Relaxed structures: Fm-3m RbF(100) on F-43m ZnTe(100)

5 cells of RbF(100) on 4 of ZnTe(100), with [031] along [01-1]; the film is strained by −2.6% and −2.6% in the plane and +1.3% along its normal. The learned potential PET-MAD placed the film on the substrate, for up to three pairs of terminations. DFT then relaxed up to 6 Å on each side of the interface, with the rest of the substrate held and the rest of the film rigid, and the same atoms of each slab alone.

The interface (35 F, 35 Rb, 24 Te and 24 Zn atoms), relaxed in r2SCAN+rVV10:
118
Lattice="0 8.606 0 -8.606 0 0 0 0 50.4" pbc="T T F"
Zn -0.003 0.005 7.275
Te -4.299 1.874 7.319
Te -8.604 2.439 7.323
Zn -4.306 4.308 7.275
Te -8.602 6.177 7.319
Te -4.301 6.742 7.323
Zn -6.45 2.152 8.912
Zn -2.15 2.154 8.914
Zn -6.452 6.457 8.914
Zn -2.147 6.455 8.912
Te -6.468 0.002 10.45
Te -2.138 0 10.449
Te -6.441 4.303 10.449
Te -2.165 4.304 10.45
Zn -4.303 0 11.974
Zn 0 0 11.974
Zn -4.303 4.303 11.974
Zn 0 4.303 11.974
Te -4.303 2.151 13.495
Te 0 2.151 13.495
Te -4.303 6.455 13.495
Te 0 6.455 13.495
Zn -6.455 2.151 15.017
Zn -2.151 2.151 15.017
Zn -6.455 6.455 15.017
Zn -2.151 6.455 15.017
Te -6.455 0 16.538
Te -2.151 0 16.538
Te -6.455 4.303 16.538
Te -2.151 4.303 16.538
Zn -4.303 0 18.059
Zn 0 0 18.059
Zn -4.303 4.303 18.059
Zn 0 4.303 18.059
Te -4.332 2.14 19.559
Te -8.573 2.162 19.562
Te -8.562 6.446 19.589
Te -4.338 6.458 19.591
Zn -2.152 2.157 21.018
Zn -2.146 6.445 21.039
Zn -6.449 2.139 21.143
Zn -6.451 6.437 21.205
Te -1.838 0.003 22.54
Te -2.446 4.297 22.566
Te -6.546 0.02 22.767
Te -6.347 4.254 22.774
Zn -4.137 0.497 23.402
Zn -0.146 3.723 23.389
F -0.329 3.018 25.248
F -3.909 1.085 25.301
Rb -6.425 2.046 25.934
Rb -1.157 0.279 25.991
Rb -3.018 3.77 26.018
Rb -4.717 7.018 25.99
Rb -8.067 5.627 26.08
F -2.09 6.335 26.328
F -5.571 4.536 26.444
F -7.204 8.122 26.431
F -1.268 0.362 28.868
Rb -3.852 1.146 28.928
F -6.388 2.022 28.927
F -2.892 3.674 28.88
F -8.115 5.431 28.948
F -4.659 7.209 28.932
Rb -0.32 2.885 28.973
Rb -2.087 6.326 28.989
Rb -7.267 8.031 29.044
Rb -5.494 4.615 29.052
Rb -1.221 0.295 31.792
F -3.803 1.156 31.792
Rb -6.385 2.017 31.792
F -0.361 2.877 31.792
Rb -2.942 3.738 31.792
F -5.524 4.598 31.792
Rb -8.106 5.459 31.792
F -2.082 6.319 31.792
Rb -4.664 7.18 31.792
F -7.245 8.041 31.792
F -1.221 0.295 34.623
Rb -3.803 1.156 34.623
F -6.385 2.017 34.623
Rb -0.361 2.877 34.623
F -2.942 3.738 34.623
Rb -5.524 4.598 34.623
F -8.106 5.459 34.623
Rb -2.082 6.319 34.623
F -4.664 7.18 34.623
Rb -7.245 8.041 34.623
Rb -1.221 0.295 37.454
F -3.803 1.156 37.454
Rb -6.385 2.017 37.454
F -0.361 2.877 37.454
Rb -2.942 3.738 37.454
F -5.524 4.598 37.454
Rb -8.106 5.459 37.454
F -2.082 6.319 37.454
Rb -4.664 7.18 37.454
F -7.245 8.041 37.454
F -1.218 0.303 40.315
Rb -3.796 1.164 40.28
F -6.382 2.024 40.315
Rb -0.353 2.885 40.28
F -2.94 3.745 40.315
Rb -5.517 4.606 40.28
F -8.103 5.466 40.315
Rb -2.075 6.327 40.28
F -4.661 7.187 40.315
Rb -7.238 8.049 40.28
Rb -1.222 0.297 43.126
F -3.806 1.157 43.062
Rb -6.386 2.018 43.126
F -0.364 2.879 43.062
Rb -2.944 3.74 43.126
F -5.527 4.6 43.062
Rb -8.107 5.461 43.126
F -2.085 6.321 43.062
Rb -4.665 7.182 43.126
F -7.249 8.042 43.062

The strained slab of Fm-3m RbF(100) alone (35 F and 35 Rb atoms), relaxed in r2SCAN+rVV10:
70
Lattice="0 8.606 0 -8.606 0 0 0 0 30.24" pbc="T T F"
Rb -1.214 0.291 6.612
Rb -6.376 2.012 6.613
Rb -2.93 3.734 6.618
Rb -8.097 5.451 6.633
Rb -4.656 7.179 6.62
F -3.797 1.152 6.678
F -0.354 2.871 6.683
F -5.515 4.593 6.683
F -2.075 6.316 6.687
F -7.242 8.037 6.681
F -1.216 0.29 9.434
F -6.377 2.01 9.433
F -2.933 3.729 9.437
F -8.097 5.451 9.442
F -4.657 7.174 9.436
Rb -3.792 1.149 9.466
Rb -0.35 2.868 9.474
Rb -5.513 4.588 9.477
Rb -2.072 6.313 9.473
Rb -7.236 8.036 9.474
Rb -1.208 0.283 12.294
F -3.79 1.144 12.294
Rb -6.372 2.004 12.294
F -0.347 2.865 12.294
Rb -2.929 3.725 12.294
F -5.511 4.586 12.294
Rb -8.093 5.447 12.294
F -2.069 6.307 12.294
Rb -4.65 7.168 12.294
F -7.232 8.028 12.294
F -1.208 0.283 15.125
Rb -3.79 1.144 15.125
F -6.372 2.004 15.125
Rb -0.347 2.865 15.125
F -2.929 3.725 15.125
Rb -5.511 4.586 15.125
F -8.093 5.447 15.125
Rb -2.069 6.307 15.125
F -4.65 7.168 15.125
Rb -7.232 8.028 15.125
Rb -1.208 0.283 17.956
F -3.79 1.144 17.956
Rb -6.372 2.004 17.956
F -0.347 2.865 17.956
Rb -2.929 3.725 17.956
F -5.511 4.586 17.956
Rb -8.093 5.447 17.956
F -2.069 6.307 17.956
Rb -4.65 7.168 17.956
F -7.232 8.028 17.956
F -1.205 0.29 20.817
Rb -3.782 1.152 20.782
F -6.369 2.012 20.817
Rb -0.34 2.873 20.782
F -2.926 3.733 20.817
Rb -5.504 4.594 20.782
F -8.09 5.454 20.817
Rb -2.061 6.315 20.782
F -4.647 7.175 20.817
Rb -7.225 8.036 20.782
Rb -1.209 0.285 23.628
F -3.793 1.145 23.564
Rb -6.373 2.006 23.628
F -0.351 2.866 23.564
Rb -2.93 3.727 23.628
F -5.514 4.588 23.564
Rb -8.094 5.449 23.628
F -2.072 6.309 23.564
Rb -4.652 7.17 23.628
F -7.235 8.03 23.564

The interface (35 F, 35 Rb, 24 Te and 24 Zn atoms), relaxed in r2SCAN+rVV10:
118
Lattice="0 8.606 0 -8.606 0 0 0 0 53.76" pbc="T T F"
Te -4.298 2.135 7.374
Te -8.601 6.438 7.374
Zn -5.872 2.158 9.301
Zn -2.727 2.161 9.306
Zn -7.03 6.464 9.306
Zn -1.569 6.461 9.301
Te -6.455 0.009 10.697
Te -2.15 0.004 10.695
Te -6.453 4.307 10.695
Te -2.152 4.312 10.697
Zn 0 0.021 12.236
Zn -8.605 4.281 12.233
Zn -4.303 4.324 12.236
Zn -4.302 8.584 12.233
Te -4.303 2.151 13.747
Te 0 2.151 13.747
Te -4.303 6.455 13.747
Te 0 6.455 13.747
Zn -6.455 2.151 15.268
Zn -2.151 2.151 15.268
Zn -6.455 6.455 15.268
Zn -2.151 6.455 15.268
Te -6.455 0 16.79
Te -2.151 0 16.79
Te -6.455 4.303 16.79
Te -2.151 4.303 16.79
Zn -4.303 0 18.311
Zn 0 0 18.311
Zn -4.303 4.303 18.311
Zn 0 4.303 18.311
Te -4.303 2.151 19.832
Te 0 2.151 19.832
Te -4.303 6.455 19.832
Te 0 6.455 19.832
Zn -6.433 2.14 21.339
Zn -6.473 6.468 21.332
Zn -2.177 2.14 21.367
Zn -2.128 6.473 21.363
Te -6.46 4.309 22.835
Te -2.143 0 22.949
Te -2.178 4.311 22.906
Te -6.428 8.601 22.874
Zn -8.556 0.612 24.293
Zn -8.604 3.767 24.258
Zn -4.35 4.884 24.291
Zn -4.309 7.95 24.326
Te -8.338 2.221 26.182
Te -4.574 6.387 26.264
Rb -5.971 3.222 29.309
Rb -2.499 4.941 29.313
Rb -7.692 6.675 29.298
F -6.845 0.647 29.442
F -8.536 4.076 29.406
F -5.094 5.82 29.361
Rb -4.24 8.424 29.417
Rb -0.843 1.491 29.52
F -3.402 2.385 29.466
F -1.667 7.521 29.475
Rb -6.825 0.65 32.211
Rb -3.399 2.381 32.227
F -5.975 3.234 32.165
Rb -8.545 4.103 32.194
F -2.523 4.948 32.171
Rb -5.1 5.807 32.171
F -7.674 6.675 32.155
Rb -1.655 7.518 32.226
F -4.24 8.392 32.203
F -0.809 1.513 32.26
F -6.822 0.651 35.024
Rb -0.798 1.512 35.024
F -3.38 2.372 35.024
Rb -5.962 3.233 35.024
F -8.543 4.093 35.024
Rb -2.519 4.954 35.024
F -5.101 5.815 35.024
Rb -7.683 6.675 35.024
F -1.659 7.536 35.024
Rb -4.24 8.396 35.024
Rb -6.822 0.651 37.855
F -0.798 1.512 37.855
Rb -3.38 2.372 37.855
F -5.962 3.233 37.855
Rb -8.543 4.093 37.855
F -2.519 4.954 37.855
Rb -5.101 5.815 37.855
F -7.683 6.675 37.855
Rb -1.659 7.536 37.855
F -4.24 8.396 37.855
F -6.822 0.651 40.686
Rb -0.798 1.512 40.686
F -3.38 2.372 40.686
Rb -5.962 3.233 40.686
F -8.543 4.093 40.686
Rb -2.519 4.954 40.686
F -5.101 5.815 40.686
Rb -7.683 6.675 40.686
F -1.659 7.536 40.686
Rb -4.24 8.396 40.686
Rb -6.815 0.659 43.512
F -0.795 1.519 43.547
Rb -3.372 2.38 43.512
F -5.959 3.24 43.547
Rb -8.536 4.101 43.512
F -2.516 4.962 43.547
Rb -5.093 5.823 43.512
F -7.68 6.683 43.547
Rb -1.651 7.544 43.512
F -4.237 8.404 43.547
F -6.825 0.653 46.294
F -3.383 2.374 46.294
F -8.546 4.095 46.294
F -5.104 5.816 46.294
F -1.662 7.537 46.294
Rb -0.799 1.514 46.358
Rb -5.963 3.235 46.358
Rb -2.52 4.956 46.358
Rb -7.684 6.677 46.358
Rb -4.241 8.398 46.358
